Relaxed surfaces of ZrVSi (I4/mmm)

Miller indices refer to the conventional cell with roughly a = 3.7 Å, c = 14.5 Å. A slab's termination, or an adsorbate's site, needn't be the most stable one. Unless it was free, the lattice is the bulk crystal's, which may come from another functional.

A (112) slab (20 Si, 20 V and 20 Zr atoms), relaxed in r2SCAN:
60
Lattice="5.2389 0 0 0 15.3151 0 0 0 26.0653" pbc="T T F"
Si 0 1.685 7.425
Si 0 9.343 7.425
Zr 2.619 2.339 7.834
Zr 2.619 9.997 7.834
V 1.246 7.225 8.241
V 3.993 7.225 8.241
V 1.246 14.883 8.241
V 3.993 14.883 8.241
Zr 0 4.327 8.52
Zr 0 11.985 8.52
Si 2.619 5.042 8.552
Si 2.619 12.699 8.552
Si 2.619 0.8 10.002
Si 2.619 8.457 10.002
Zr 0 1.511 10.215
Zr 0 9.169 10.215
V 1.322 6.298 10.575
V 3.917 6.298 10.575
V 1.322 13.956 10.575
V 3.917 13.956 10.575
Zr 2.619 3.479 10.916
Zr 2.619 11.136 10.916
Si 0 4.16 11.186
Si 0 11.817 11.186
Si 0 7.563 12.423
Si 0 15.221 12.423
Zr 2.619 0.595 12.682
Zr 2.619 8.253 12.682
V 1.31 5.417 13.033
V 3.929 5.417 13.033
V 1.31 13.075 13.033
V 3.929 13.075 13.033
Zr 0 2.582 13.383
Zr 0 10.24 13.383
Si 2.619 3.272 13.643
Si 2.619 10.929 13.643
Si 2.619 6.675 14.88
Si 2.619 14.333 14.88
Zr 0 7.356 15.15
Zr 0 15.014 15.15
V 1.298 4.537 15.491
V 3.941 4.537 15.491
V 1.298 12.195 15.491
V 3.941 12.195 15.491
Zr 2.619 1.666 15.85
Zr 2.619 9.323 15.85
Si 0 2.378 16.063
Si 0 10.035 16.063
Si 0 5.793 17.513
Zr 2.619 6.508 17.545
Si 0 13.451 17.513
Zr 2.619 14.166 17.545
V 1.373 3.61 17.825
V 3.866 3.61 17.825
V 1.373 11.267 17.825
V 3.866 11.267 17.825
Zr 0 0.838 18.231
Zr 0 8.496 18.231
Si 2.619 1.492 18.641
Si 2.619 9.15 18.641

A (107) slab (24 Si, 24 V and 24 Zr atoms, net moment 2.4 μB), relaxed in r2SCAN:
72
Lattice="3.7044 0 0 0 29.6568 0 0 0 30.7575" pbc="T T F"
Si 1.852 1.307 7.677
Zr 0 29.07 7.926
V 1.852 3.777 8.51
V 0 2.033 9.256
Si 1.852 27.65 9.317
Zr 0 25.725 9.685
V 1.852 0.417 10.119
Zr 0 4.795 10.571
Si 1.852 2.874 10.869
V 0 28.445 10.928
Si 1.852 24.321 11.054
Si 0 9.304 11.304
Zr 1.852 7.394 11.461
Zr 0 22.39 11.452
V 1.852 26.803 11.754
Zr 0 1.572 12.348
Si 1.852 29.262 12.548
V 0 25.157 12.605
V 1.852 10.049 12.759
Si 1.852 20.967 12.813
Si 0 6.171 13.013
Zr 0 19.037 13.182
Zr 1.852 4.218 13.331
V 1.852 23.462 13.467
V 0 8.6 13.759
Zr 0 27.932 14.006
Si 0 11.118 14.226
Zr 1.852 13.054 14.152
Si 1.852 25.954 14.203
V 0 21.782 14.361
Si 1.852 17.634 14.546
V 1.852 7.054 14.606
Si 0 2.92 14.843
Zr 0 15.612 14.919
Zr 1.852 0.944 15.085
V 1.852 20.118 15.253
V 0 5.439 15.505
Zr 0 24.615 15.668
Zr 1.852 9.934 15.849
Si 1.852 22.638 15.911
Si 0 7.92 16.214
V 0 18.494 16.155
V 1.852 3.775 16.396
Si 1.852 14.425 16.542
Si 0 29.261 16.549
Zr 0 12.489 16.641
Zr 1.852 27.283 16.747
V 1.852 16.96 17.007
V 0 2.095 17.287
Zr 0 21.341 17.424
Zr 1.852 6.518 17.573
Si 1.852 19.389 17.748
Si 0 4.588 17.945
V 0 15.499 17.985
V 1.852 0.4 18.148
Si 0 25.954 18.205
Zr 1.852 23.988 18.404
V 0 28.412 18.999
Zr 1.852 3.167 19.306
Zr 0 18.176 19.312
Si 1.852 16.272 19.456
Si 0 1.235 19.7
V 1.852 26.771 19.825
Si 0 22.687 19.883
Zr 1.852 20.764 20.191
V 0 25.143 20.634
Zr 1.852 29.489 21.069
Si 0 27.565 21.437
V 1.852 23.525 21.498
V 0 21.776 22.24
Zr 1.852 26.144 22.828
Si 0 24.25 23.076

A (101) slab (12 Si, 12 V and 12 Zr atoms), relaxed in r2SCAN with the first 12 atoms held:
36
Lattice="3.7044 0 0 0 14.8604 0 0 0 25.0545" pbc="T T F"
Zr 0 3.585 11.087
Zr 1.852 11.015 11.087
V 1.852 6.045 11.721
V 0 13.475 11.721
Zr 1.852 1.075 12.354
Zr 0 8.505 12.354
Si 1.852 3.825 13.062
Si 0 11.256 13.062
V 0 5.583 13.515
V 1.852 13.013 13.515
Si 1.852 7.341 13.967
Si 0 14.771 13.967
Zr 0 4.62 7.63
Zr 1.852 12.05 7.63
V 1.852 6.904 8.229
V 0 14.334 8.229
Zr 1.852 2.004 8.748
Zr 0 9.434 8.748
Si 1.852 4.721 9.514
Si 0 12.152 9.514
V 0 6.498 9.988
V 1.852 13.929 9.988
Si 0 0.867 10.371
Si 1.852 8.297 10.371
Zr 0 2.654 14.657
Zr 1.852 10.084 14.657
V 1.852 5.127 15.209
V 0 12.557 15.209
Zr 1.852 0.182 15.996
Zr 0 7.612 15.996
Si 1.852 2.99 16.622
Si 0 10.42 16.622
V 0 4.679 16.999
V 1.852 12.109 16.999
Si 1.852 6.298 17.435
Si 0 13.728 17.435

A (106) slab (24 Si, 24 V and 24 Zr atoms, net moment 0.1 μB), relaxed in r2SCAN with the first 46 atoms held:
72
Lattice="3.7044 0 0 0 26.4789 0 0 0 31.1341" pbc="T T F"
Zr 0 19.68 11.925
V 1.852 10.931 12.044
V 1.852 24.171 12.044
Zr 0 2.182 12.163
Si 0 6.835 12.533
Si 1.852 0.233 12.561
Zr 1.852 4.886 12.931
V 0 9.376 13.05
V 0 22.616 13.05
Zr 1.852 13.867 13.17
Si 1.852 18.52 13.54
Si 0 11.918 13.567
Zr 0 16.571 13.938
V 1.852 7.822 14.057
V 1.852 21.061 14.057
Zr 0 25.551 14.176
Si 0 3.726 14.547
Si 1.852 23.602 14.574
Zr 1.852 1.777 14.945
V 0 6.267 15.064
V 0 19.506 15.064
Zr 1.852 10.757 15.183
Si 0 8.808 15.581
Si 1.852 15.41 15.553
Zr 0 13.461 15.951
V 1.852 4.712 16.07
V 1.852 17.952 16.07
Zr 0 22.442 16.19
Si 0 0.616 16.56
Si 1.852 20.493 16.587
Zr 1.852 25.146 16.958
V 0 3.157 17.077
V 0 16.397 17.077
Zr 1.852 7.648 17.196
Si 0 5.699 17.594
Si 1.852 12.301 17.567
Zr 0 10.352 17.965
V 1.852 1.603 18.084
V 1.852 14.842 18.084
Zr 0 19.332 18.203
Si 1.852 17.383 18.601
Si 0 23.985 18.573
Zr 1.852 22.036 18.971
V 0 0.048 19.09
V 0 13.287 19.09
Zr 1.852 4.538 19.21
Si 1.852 1.415 7.613
Zr 0 26.058 7.986
V 0 2.284 9.016
Si 1.852 24.798 9.531
V 1.852 0.817 10.088
Zr 0 22.918 10.09
Zr 0 5.313 10.255
Si 1.852 3.381 10.498
Si 0 9.966 10.621
Zr 1.852 8.017 10.916
V 0 25.742 11.046
Si 1.852 21.614 11.563
Si 0 2.601 19.578
V 1.852 11.65 19.995
V 1.852 24.945 20.092
Zr 0 16.172 20.22
Si 0 20.841 20.547
Si 1.852 14.211 20.583
Zr 1.852 18.927 20.956
Zr 1.852 1.283 21.053
V 0 23.373 21.067
Si 0 25.878 21.619
V 1.852 21.818 22.078
V 0 20.165 22.974
Zr 1.852 24.576 23.137
Si 0 22.71 23.577
